Relaxed structures from a DFT study of the gas-phase reaction Hf(N(CH3)2)4 + SiH3NHSiH3 → Hf(N(SiH3)2)(N(CH3)2)3 + HN(CH3)2; second reactant: a molecular model of an imide bridge, surface modeled: silicon nitride

They can include metastable forms and fragments. Learned potentials proposed many of the starting structures.

The products' complex (8 C, 31 H, 1 Hf, 5 N and 2 Si atoms, singlet), relaxed in ωB97X-D3(BJ):
47
pbc="F F F"
Hf 0.009 -0.106 -0.099
C -1.25 2.087 2.013
H -2.03 1.325 2.139
H -1.259 2.777 2.875
H -1.469 2.656 1.099
N 0.056 1.431 1.848
C 1.139 2.417 1.722
H 1.183 3.094 2.594
H 0.963 3.02 0.821
H 2.098 1.894 1.614
C -1.776 1.774 -1.656
H -2.159 2.784 -1.401
H -1.878 1.652 -2.754
H -2.453 1.043 -1.181
N -0.413 1.574 -1.21
C 0.509 2.507 -1.818
H 1.541 2.31 -1.487
H 0.503 2.435 -2.925
H 0.269 3.56 -1.561
C 0.158 -1.136 -3.116
H 1.08 -1.539 -3.584
H 0.14 -0.05 -3.294
H -0.702 -1.584 -3.656
N 0.107 -1.412 -1.7
C 0.108 -2.836 -1.422
H 0.117 -3.021 -0.335
H 0.993 -3.345 -1.851
H -0.793 -3.336 -1.833
C -2.702 -1.554 0.156
H -2.613 -1.337 -0.92
H -2.776 -2.655 0.262
H -3.662 -1.125 0.512
N -1.566 -1.019 0.879
C -1.595 -1.393 2.275
H -0.694 -1.045 2.807
H -1.628 -2.493 2.407
H -2.477 -0.979 2.808
Si 2.336 -1.243 2.113
H 3.801 -1.452 2.28
H 1.89 -0.339 3.222
H 1.659 -2.548 2.372
N 1.954 -0.579 0.596
H 0.247 0.873 2.675
Si 2.997 -0.758 -0.755
H 2.607 0.214 -1.815
H 4.399 -0.421 -0.362
H 3.033 -2.119 -1.352

The reactants' complex (8 C, 31 H, 1 Hf, 5 N and 2 Si atoms, singlet), relaxed in ωB97X-D3(BJ):
47
pbc="F F F"
Hf 0.138 0.055 -0.187
C 1.787 0.812 2.206
H 1.458 -0.227 2.381
H 2.895 0.814 2.219
H 1.435 1.405 3.071
N 1.264 1.314 0.951
C 1.738 2.644 0.638
H 2.843 2.676 0.567
H 1.435 3.379 1.409
H 1.326 2.987 -0.323
C -1.83 1.215 -2.472
H -2.058 2.299 -2.52
H -1.914 0.818 -3.504
H -2.63 0.737 -1.884
N -0.531 0.958 -1.902
C 0.539 1.487 -2.731
H 1.523 1.278 -2.277
H 0.548 1.028 -3.74
H 0.456 2.584 -2.861
C 1.277 -1.976 -2.237
H 2.08 -1.828 -2.988
H 0.331 -1.648 -2.701
H 1.204 -3.069 -2.058
N 1.533 -1.231 -1.023
C 2.8 -1.597 -0.428
H 2.99 -1.01 0.484
H 3.649 -1.413 -1.119
H 2.84 -2.671 -0.148
C -1.791 -2.138 -0.223
H -2.245 -1.326 -0.819
H -1.226 -2.781 -0.919
H -2.624 -2.73 0.2
N -0.932 -1.599 0.832
C -0.206 -2.689 1.474
H 0.478 -2.292 2.238
H 0.389 -3.258 0.74
H -0.903 -3.386 1.979
Si -1.762 2.419 1.439
H -3.109 2.953 1.769
H -0.902 2.431 2.641
H -1.182 3.283 0.38
N -1.875 0.774 0.832
H -2.662 0.696 0.195
Si -1.993 -0.481 2.162
H -2.789 0.449 3.089
H -3.008 -1.586 2.141
H -0.779 -0.56 3.028
